Relaxed point defects in Ti5Al2C3 (R-3m)

Each is one defect in a periodic cell, named by the atoms that it adds and removes. Nearby atoms may have rearranged, and its site needn't be the most stable one. Unless it was free, the lattice is the bulk crystal's, which may come from another functional.

One Al vacancy (Al17C27Ti45, net moment 0.1 μB), relaxed in r2SCAN:
89
Lattice="-3.0635 3.5374 16.1781 -7.6588 -4.4218 16.1781 -1.5318 -0.8844 32.3563" pbc="T T T"
Ti -3.069 -1.772 6.935
Ti -1.553 0.896 6.933
C -1.53 -0.883 8.06
Al -3.063 -1.768 11.514
Al -1.53 0.882 11.509
Ti -4.595 -2.653 13.811
Ti -3.062 0.002 13.811
C -6.128 -3.538 14.89
C -4.594 -0.884 14.887
C -1.531 -0.884 14.888
C -3.063 1.77 14.89
Ti -7.658 -4.422 16.19
Ti -3.063 -1.768 16.175
C -4.6 -2.656 17.475
C -3.063 0.006 17.475
Ti -6.108 -3.526 18.55
Ti -4.599 -0.883 18.545
Ti -1.529 -0.883 18.545
Ti -3.064 1.745 18.551
Al -3.059 -1.766 20.844
Al -6.096 -1.711 20.84
Al -4.631 0.828 20.841
Ti -6.107 -3.526 23.112
Ti -7.66 -0.879 23.113
Ti -4.597 -0.883 23.125
Ti -1.531 -0.884 23.125
Ti -3.064 1.745 23.111
C -7.659 -2.656 24.238
C -4.601 -2.657 24.263
C -6.128 0 24.267
C -3.064 0.006 24.263
Ti -7.66 -4.422 25.39
Ti -6.132 -1.77 25.408
Ti -3.064 -1.769 25.412
Ti -4.597 0.889 25.408
Al -6.131 -3.539 27.687
Al -7.659 -0.884 27.692
Al -4.597 -0.882 27.689
Al -1.53 -0.883 27.688
Al -3.065 1.771 27.687
Ti -7.658 -4.421 29.988
Ti -9.19 -1.767 29.991
Ti -6.126 -1.768 29.988
Ti -3.061 -1.767 29.991
Ti -4.593 0.885 29.989
C -7.659 -2.652 31.063
C -4.594 -2.652 31.063
C -6.126 0 31.065
C -3.062 -0.001 31.068
Ti -9.188 -3.536 32.359
Ti -6.127 -3.537 32.356
Ti -7.658 -0.887 32.359
Ti -4.595 -0.887 32.359
C -7.659 -4.422 33.648
C -6.127 -1.769 33.649
C -9.192 -1.767 33.675
C -3.061 -1.767 33.676
C -4.59 0.881 33.653
Ti -7.653 -2.658 34.731
Ti -4.603 -2.658 34.731
Ti -6.128 -0.003 34.723
Ti -3.084 0.011 34.729
Al -9.153 -3.595 37.019
Al -6.129 -3.538 37.017
Al -7.593 -0.886 37.019
Al -4.662 -0.888 37.019
Ti -7.655 -2.656 39.291
Ti -6.127 -0.002 39.303
C -7.659 -4.422 40.445
C -9.194 -1.768 40.416
C -6.128 -1.769 40.445
C -4.59 0.881 40.442
Ti -9.19 -3.533 41.586
Ti -6.127 -3.537 41.589
Ti -7.663 -0.888 41.586
Ti -4.592 -0.888 41.586
Al -7.659 -2.653 43.87
Al -6.126 -0.002 43.867
Ti -9.189 -3.538 46.169
Ti -7.657 -0.884 46.166
C -9.19 -1.769 47.241
Ti -10.72 -2.651 48.537
Ti -7.661 -2.651 48.537
Ti -6.129 0.002 48.537
C -7.659 -0.884 49.827
C -9.19 -3.54 49.853
Ti -9.192 -1.761 50.909
Al -10.754 -2.592 53.197
Ti -10.718 -2.654 57.764
